Relaxed structures: Bi(0001) on Mo-ended MoC(0001) (tungsten carbide structure)

The metal film is strained to fit the substrate, and the learned potential PET-MAD placed it. DFT then relaxed the substrate's upper half and the film's two nearest planes, with the rest of the film rigid.

The interface (42 Bi, 48 C and 48 Mo atoms), relaxed in r2SCAN+rVV10:
138
Lattice="11.6238 0 0 5.8119 10.0666 0 0 0 30.2295" pbc="T T F"
C 1.454 0.84 5.5
C 4.36 0.84 5.5
C 7.266 0.84 5.5
C 10.172 0.84 5.5
C 2.907 3.357 5.5
C 5.813 3.357 5.5
C 8.719 3.357 5.5
C 11.625 3.357 5.5
C 4.36 5.873 5.5
C 7.266 5.873 5.5
C 10.172 5.873 5.5
C 13.078 5.873 5.5
C 5.813 8.39 5.5
C 8.719 8.39 5.5
C 11.624 8.39 5.5
C 14.531 8.39 5.5
Mo 0 0.001 6.581
Mo 2.906 0.001 6.581
Mo 5.812 0.001 6.581
Mo 8.718 0.001 6.581
Mo 1.453 2.518 6.581
Mo 4.359 2.518 6.581
Mo 7.265 2.518 6.581
Mo 10.171 2.518 6.581
Mo 2.906 5.034 6.581
Mo 5.812 5.034 6.581
Mo 8.718 5.034 6.581
Mo 11.624 5.034 6.581
Mo 4.359 7.551 6.581
Mo 7.265 7.551 6.581
Mo 10.171 7.551 6.581
Mo 13.077 7.551 6.581
C 1.453 0.839 8.069
C 4.359 0.839 8.069
C 7.265 0.839 8.069
C 10.171 0.839 8.069
C 2.906 3.356 8.069
C 5.812 3.356 8.069
C 8.718 3.356 8.069
C 11.624 3.356 8.069
C 4.359 5.872 8.069
C 7.265 5.872 8.069
C 10.171 5.872 8.069
C 13.077 5.872 8.069
C 5.812 8.389 8.069
C 8.718 8.389 8.069
C 11.624 8.389 8.069
C 14.53 8.389 8.069
Mo 0.001 0 9.425
Mo 2.905 0 9.434
Mo 8.715 0.001 9.432
Mo 1.452 2.516 9.436
Mo 4.358 2.518 9.425
Mo 7.265 2.516 9.427
Mo 10.17 2.517 9.434
Mo 2.905 5.032 9.433
Mo 5.814 5.032 9.437
Mo 8.717 5.036 9.437
Mo 11.623 5.032 9.425
Mo 4.357 7.549 9.427
Mo 7.262 7.548 9.436
Mo 10.17 7.55 9.429
Mo 13.079 7.55 9.433
Mo 11.622 10.064 9.431
C 1.462 0.848 10.907
C 4.353 0.837 10.889
C 7.256 0.827 10.897
C 10.167 0.843 10.892
C 11.626 3.339 10.904
C 2.889 3.357 10.904
C 5.82 3.36 10.883
C 8.722 3.368 10.905
C 4.364 5.862 10.906
C 7.263 5.87 10.926
C 10.162 5.877 10.884
C 13.082 5.872 10.89
C 5.809 8.382 10.876
C 8.707 8.387 10.908
C 11.635 8.384 10.9
C 14.523 8.4 10.9
Mo 2.911 0.003 12.232
Mo 8.717 0.016 12.231
Mo 4.364 2.526 12.2
Mo 7.266 2.505 12.207
Mo 10.169 2.511 12.227
Mo 13.074 2.515 12.245
Mo 5.813 5.011 12.247
Mo 8.732 5.049 12.245
Mo 11.62 5.033 12.2
Mo 14.522 5.034 12.227
Mo 13.091 7.538 12.231
Mo 7.236 7.56 12.24
Mo 10.178 7.551 12.215
Mo 15.977 7.555 12.21
Mo 5.811 10.057 12.202
Mo 11.602 10.059 12.224
Bi 12.994 9.271 14.738
Bi 7.848 3.499 14.8
Bi 4.676 6.484 14.815
Bi 8.889 7.713 14.788
Bi 11.33 0.686 14.88
Bi 3.769 2.038 14.868
Bi 12.144 4.924 14.917
Bi 8.844 1.083 16.549
Bi 10.5 9.75 16.539
Bi 12.977 2.559 16.596
Bi 5.383 4.111 16.568
Bi 9.559 5.269 16.588
Bi 13.731 6.893 16.563
Bi 6.478 8.317 16.586
Bi 2.163 0.15 19.033
Bi 6.314 1.588 19.033
Bi 10.466 3.026 19.033
Bi 2.993 4.465 19.033
Bi 7.145 5.903 19.033
Bi 11.296 7.341 19.033
Bi 15.447 8.779 19.033
Bi 11.296 0.63 20.645
Bi 3.824 2.068 20.645
Bi 7.975 3.506 20.645
Bi 12.126 4.944 20.645
Bi 4.654 6.382 20.645
Bi 8.805 7.82 20.645
Bi 12.957 9.258 20.645
Bi 8.805 1.109 23.044
Bi 12.956 2.547 23.044
Bi 5.484 3.985 23.044
Bi 9.635 5.423 23.044
Bi 13.787 6.861 23.044
Bi 6.314 8.299 23.044
Bi 10.466 9.738 23.044
Bi 2.163 0.15 24.657
Bi 6.314 1.588 24.657
Bi 10.466 3.026 24.657
Bi 2.993 4.465 24.657
Bi 7.145 5.903 24.657
Bi 11.296 7.341 24.657
Bi 15.447 8.779 24.657

The substrate's slab alone (48 C and 48 Mo atoms), relaxed in r2SCAN+rVV10:
96
Lattice="11.6238 0 0 5.8119 10.0666 0 0 0 30.2295" pbc="T T F"
C 1.454 0.84 5.5
C 4.36 0.84 5.5
C 7.266 0.84 5.5
C 10.172 0.84 5.5
C 2.907 3.357 5.5
C 5.813 3.357 5.5
C 8.719 3.357 5.5
C 11.625 3.357 5.5
C 4.36 5.873 5.5
C 7.266 5.873 5.5
C 10.172 5.873 5.5
C 13.078 5.873 5.5
C 5.813 8.39 5.5
C 8.719 8.39 5.5
C 11.624 8.39 5.5
C 14.531 8.39 5.5
Mo 0 0.001 6.581
Mo 2.906 0.001 6.581
Mo 5.812 0.001 6.581
Mo 8.718 0.001 6.581
Mo 1.453 2.518 6.581
Mo 4.359 2.518 6.581
Mo 7.265 2.518 6.581
Mo 10.171 2.518 6.581
Mo 2.906 5.034 6.581
Mo 5.812 5.034 6.581
Mo 8.718 5.034 6.581
Mo 11.624 5.034 6.581
Mo 4.359 7.551 6.581
Mo 7.265 7.551 6.581
Mo 10.171 7.551 6.581
Mo 13.077 7.551 6.581
C 1.453 0.839 8.069
C 4.359 0.839 8.069
C 7.265 0.839 8.069
C 10.171 0.839 8.069
C 2.906 3.356 8.069
C 5.812 3.356 8.069
C 8.718 3.356 8.069
C 11.624 3.356 8.069
C 4.359 5.872 8.069
C 7.265 5.872 8.069
C 10.171 5.872 8.069
C 13.077 5.872 8.069
C 5.812 8.389 8.069
C 8.718 8.389 8.069
C 11.624 8.389 8.069
C 14.53 8.389 8.069
Mo 0 0 9.435
Mo 2.906 0 9.435
Mo 5.812 0 9.435
Mo 8.718 0 9.435
Mo 1.453 2.517 9.435
Mo 4.359 2.517 9.435
Mo 7.265 2.517 9.435
Mo 10.171 2.517 9.435
Mo 2.906 5.034 9.435
Mo 5.812 5.034 9.435
Mo 8.718 5.034 9.435
Mo 11.624 5.034 9.435
Mo 4.359 7.55 9.435
Mo 7.265 7.55 9.435
Mo 10.171 7.55 9.435
Mo 13.077 7.55 9.435
C 1.453 0.839 10.896
C 4.359 0.839 10.896
C 7.265 0.839 10.896
C 10.171 0.839 10.896
C 2.906 3.356 10.896
C 5.812 3.356 10.896
C 8.718 3.356 10.896
C 11.624 3.356 10.896
C 4.359 5.872 10.896
C 7.265 5.872 10.896
C 10.171 5.872 10.896
C 13.077 5.872 10.896
C 5.812 8.389 10.896
C 8.718 8.389 10.896
C 11.624 8.389 10.896
C 14.53 8.389 10.896
Mo 0 0 12.218
Mo 2.906 0 12.218
Mo 5.812 0 12.218
Mo 8.718 0 12.218
Mo 1.453 2.517 12.218
Mo 4.359 2.517 12.218
Mo 7.265 2.517 12.218
Mo 10.171 2.517 12.218
Mo 2.906 5.034 12.218
Mo 5.812 5.034 12.218
Mo 8.718 5.034 12.218
Mo 11.624 5.034 12.218
Mo 4.359 7.55 12.218
Mo 7.265 7.55 12.218
Mo 10.171 7.55 12.218
Mo 13.077 7.55 12.218

The strained film alone (42 Bi atoms), relaxed in r2SCAN+rVV10:
42
Lattice="11.6238 0 0 5.8119 10.0666 0 0 0 30.2295" pbc="T T F"
Bi 11.289 0.632 14.237
Bi 3.817 2.07 14.237
Bi 7.968 3.508 14.237
Bi 12.119 4.946 14.237
Bi 4.647 6.385 14.237
Bi 8.798 7.823 14.237
Bi 12.95 9.261 14.237
Bi 8.798 1.112 15.901
Bi 12.949 2.55 15.901
Bi 5.477 3.988 15.901
Bi 9.628 5.426 15.901
Bi 13.779 6.864 15.901
Bi 6.307 8.302 15.901
Bi 10.458 9.74 15.901
Bi 2.158 0.153 18.511
Bi 6.31 1.591 18.511
Bi 10.461 3.029 18.511
Bi 2.988 4.467 18.511
Bi 7.14 5.905 18.511
Bi 11.291 7.343 18.511
Bi 15.443 8.782 18.511
Bi 11.291 0.633 20.124
Bi 3.819 2.071 20.124
Bi 7.97 3.509 20.124
Bi 12.121 4.947 20.124
Bi 4.649 6.385 20.124
Bi 8.8 7.823 20.124
Bi 12.952 9.261 20.124
Bi 8.8 1.112 22.522
Bi 12.952 2.55 22.522
Bi 5.479 3.988 22.522
Bi 9.631 5.426 22.522
Bi 13.782 6.864 22.522
Bi 6.31 8.302 22.522
Bi 10.461 9.74 22.522
Bi 2.158 0.153 24.135
Bi 6.31 1.591 24.135
Bi 10.461 3.029 24.135
Bi 2.988 4.467 24.135
Bi 7.14 5.905 24.135
Bi 11.291 7.343 24.135
Bi 15.443 8.782 24.135
